Relaxed structures: P42/mnm MoO2(100) on P-3m1 MgI2(0001)

7 cells of MoO2(100) on 6 of MgI2(0001), with [012] along [1-100]; the film is strained by +0.5% and −4.1% in the plane and +2.5% along its normal. The learned potential PET-MAD placed the film on the substrate, for up to three pairs of terminations. DFT then relaxed up to 6 Å on each side of the interface, with the rest of the substrate held and the rest of the film rigid, and the same atoms of each slab alone.

The interface (36 I, 18 Mg, 35 Mo and 70 O atoms), relaxed in r2SCAN+rVV10:
159
Lattice="0 7.1972 0 -12.466 0 0 0 0 46.08" pbc="T T F"
I -10.391 1.196 6.684
I -6.236 1.196 6.684
I -2.08 1.196 6.684
I -8.313 4.794 6.684
I -4.158 4.794 6.684
I -0.003 4.794 6.684
Mg -10.393 3.593 8.338
Mg -6.238 3.593 8.338
Mg -2.083 3.593 8.338
Mg -8.316 7.192 8.338
Mg -4.16 7.192 8.338
Mg -0.005 7.192 8.338
I -8.316 2.395 9.999
I -4.16 2.395 9.999
I -0.005 2.395 9.999
I -10.393 5.993 9.999
I -6.238 5.993 9.999
I -2.083 5.993 9.999
I -10.388 1.2 13.519
I -6.233 1.2 13.519
I -2.078 1.2 13.519
I -8.311 4.798 13.519
I -4.155 4.798 13.519
I 0 4.798 13.519
Mg -8.311 0 15.185
Mg -4.155 0 15.185
Mg 0 0 15.185
Mg -10.388 3.599 15.185
Mg -6.233 3.599 15.185
Mg -2.078 3.599 15.185
I -8.311 2.399 16.85
I -4.155 2.399 16.85
I 0 2.399 16.85
I -10.388 5.998 16.85
I -6.233 5.998 16.85
I -2.078 5.998 16.85
I -8.348 4.798 20.322
I -10.449 1.212 20.376
I -6.231 1.228 20.369
I -4.145 4.806 20.422
I -0.057 4.823 20.437
I -2.103 1.238 20.467
Mg -8.353 0.005 21.978
Mg -10.414 3.615 22.034
Mg -6.273 3.62 22.019
Mg -4.175 0.021 22.089
Mg -0.027 0.017 22.127
Mg -2.101 3.635 22.165
I -6.29 6.023 23.625
I -8.341 2.406 23.677
I -10.373 5.988 23.701
I -12.464 2.415 23.786
I -4.219 2.436 23.816
I -2.124 6.043 23.809
O -10.577 0.636 26.517
O -1.693 3.714 26.523
O -7.064 4.658 26.541
O -12.241 5.576 26.615
O -5.154 6.818 26.587
O -2.734 0.977 27.076
O -8.079 2 27.09
Mo -2.508 2.713 27.796
Mo -9.763 1.554 27.87
Mo -7.81 3.698 27.911
Mo -6.237 5.826 27.923
Mo -11.571 6.828 27.92
Mo -4.367 0.506 27.985
Mo -0.841 4.768 27.993
O -4.353 2.397 28.624
O -9.655 3.431 28.642
O -11.615 1.428 28.719
O -2.652 4.528 28.729
O -6.214 0.38 28.81
O -7.967 5.525 28.785
O -0.839 6.56 28.817
O -12.296 3.915 29.329
O -5.266 4.965 29.276
O -10.601 5.981 29.251
O -8.911 0.824 29.388
O -1.744 1.989 29.375
O -6.952 2.923 29.409
O -3.478 6.967 29.465
Mo -1.675 0.25 30.41
Mo -7.155 1.107 30.4
Mo -0.037 2.102 30.389
Mo -5.203 3.276 30.367
Mo -10.544 4.296 30.353
Mo -3.6 5.139 30.387
Mo -8.894 6.258 30.39
O -5.37 1.453 31.333
O -10.704 2.497 31.314
O -1.822 5.598 31.33
O -12.447 0.408 31.411
O -3.517 3.454 31.398
O -8.882 4.505 31.402
O -7.132 6.582 31.387
O -11.567 5.051 31.819
O -2.667 0.94 31.889
O -8.029 1.954 31.866
O -0.886 2.979 31.886
O -6.204 4.02 31.864
O -4.459 6.048 31.873
O -9.797 7.095 31.879
Mo -4.394 0.623 32.883
Mo -9.736 1.651 32.883
Mo -2.613 2.679 32.883
Mo -7.955 3.707 32.883
Mo -0.832 4.735 32.883
Mo -6.175 5.763 32.883
Mo -11.517 6.792 32.883
O -6.098 0.292 33.941
O -11.44 1.32 33.941
O -4.317 2.348 33.941
O -9.659 3.376 33.941
O -2.536 4.404 33.941
O -7.879 5.433 33.941
O -0.755 6.461 33.941
O -8.776 0.812 34.383
O -1.653 1.84 34.383
O -6.995 2.869 34.383
O -12.338 3.897 34.383
O -5.215 4.925 34.383
O -10.557 5.953 34.383
O -3.434 6.981 34.383
Mo -1.712 0.094 35.362
Mo -7.054 1.122 35.362
Mo -12.397 2.15 35.362
Mo -5.274 3.178 35.362
Mo -10.616 4.206 35.362
Mo -3.493 5.234 35.362
Mo -8.835 6.263 35.362
O 0.001 0.409 36.472
O -5.341 1.437 36.472
O -10.684 2.465 36.472
O -3.561 3.494 36.472
O -8.903 4.522 36.472
O -1.78 5.55 36.472
O -7.122 6.578 36.472
O -2.608 0.872 37.019
O -7.951 1.9 37.019
O -0.828 2.929 37.019
O -6.17 3.957 37.019
O -11.513 4.985 37.019
O -4.389 6.013 37.019
O -9.732 7.041 37.019
Mo -4.396 0.62 37.84
Mo -9.738 1.648 37.84
Mo -2.615 2.676 37.84
Mo -7.957 3.704 37.84
Mo -0.834 4.732 37.84
Mo -6.177 5.761 37.84
Mo -11.519 6.789 37.84
O -10.828 0.788 39.156
O -3.704 1.816 39.156
O -9.047 2.844 39.156
O -1.923 3.872 39.156
O -7.266 4.901 39.156
O -0.142 5.929 39.156
O -5.485 6.957 39.156

The strained slab of P42/mnm MoO2(100) alone (35 Mo and 70 O atoms), relaxed in r2SCAN+rVV10:
105
Lattice="0 7.1972 0 -12.466 0 0 0 0 25.92" pbc="T T F"
O -10.528 0.569 6.729
O -3.347 1.489 6.816
O -1.576 3.639 6.782
O -6.936 4.62 6.775
O -5.086 6.692 6.821
O -8.581 2.512 6.886
O -12.155 5.522 6.912
Mo -9.925 1.801 8.082
Mo -2.779 2.843 8.058
Mo -8.039 3.859 8.144
Mo -6.345 5.927 8.062
Mo -11.634 6.975 8.067
Mo -4.509 0.745 8.165
Mo -0.99 4.831 8.156
O -11.789 1.629 8.739
O -2.879 4.699 8.734
O -8.199 5.736 8.73
O -6.39 0.581 8.77
O -4.619 2.633 8.761
O -9.909 3.67 8.78
O -1.016 6.73 8.767
O -9.011 1.035 9.467
O -1.907 2.088 9.493
O -7.157 3.031 9.539
O -0.024 4.071 9.524
O -5.474 5.168 9.492
O -10.777 6.188 9.477
O -3.569 7.133 9.544
Mo -1.759 0.349 10.519
Mo -7.266 1.191 10.521
Mo -0.16 2.212 10.526
Mo -5.335 3.423 10.525
Mo -10.687 4.428 10.522
Mo -3.733 5.282 10.522
Mo -8.973 6.42 10.521
O -5.484 1.577 11.44
O -10.816 2.615 11.438
O -1.923 5.698 11.421
O -0.065 0.505 11.506
O -3.634 3.583 11.505
O -8.99 4.645 11.502
O -7.227 6.675 11.495
O -9.896 0.017 11.999
O -2.768 1.05 11.996
O -8.135 2.059 11.982
O -0.999 3.088 12.004
O -6.325 4.134 12.004
O -11.678 5.16 11.983
O -4.57 6.172 11.994
Mo -4.506 0.742 13.012
Mo -9.849 1.77 13.012
Mo -2.726 2.798 13.012
Mo -8.068 3.826 13.012
Mo -0.945 4.855 13.012
Mo -6.287 5.883 13.012
Mo -11.63 6.911 13.012
O -6.21 0.411 14.07
O -11.553 1.439 14.07
O -4.429 2.467 14.07
O -9.772 3.495 14.07
O -2.649 4.524 14.07
O -7.991 5.552 14.07
O -0.868 6.58 14.07
O -8.889 0.931 14.512
O -1.766 1.96 14.512
O -7.108 2.988 14.512
O -12.451 4.016 14.512
O -5.327 5.044 14.512
O -10.67 6.072 14.512
O -3.547 7.101 14.512
Mo -1.825 0.213 15.491
Mo -7.167 1.241 15.491
Mo -0.044 2.269 15.491
Mo -5.386 3.297 15.491
Mo -10.729 4.326 15.491
Mo -3.606 5.354 15.491
Mo -8.948 6.382 15.491
O -0.112 0.528 16.601
O -5.454 1.556 16.601
O -10.797 2.585 16.601
O -3.673 3.613 16.601
O -9.016 4.641 16.601
O -1.892 5.669 16.601
O -7.235 6.697 16.601
O -2.721 0.992 17.148
O -8.064 2.02 17.148
O -0.94 3.048 17.148
O -6.283 4.076 17.148
O -11.625 5.104 17.148
O -4.502 6.132 17.148
O -9.845 7.161 17.148
Mo -4.508 0.739 17.969
Mo -9.851 1.767 17.969
Mo -2.728 2.795 17.969
Mo -8.07 3.823 17.969
Mo -0.947 4.852 17.969
Mo -6.289 5.88 17.969
Mo -11.632 6.908 17.969
O -10.94 0.907 19.284
O -3.817 1.935 19.284
O -9.159 2.963 19.284
O -2.036 3.992 19.284
O -7.379 5.02 19.284
O -0.255 6.048 19.284
O -5.598 7.076 19.284
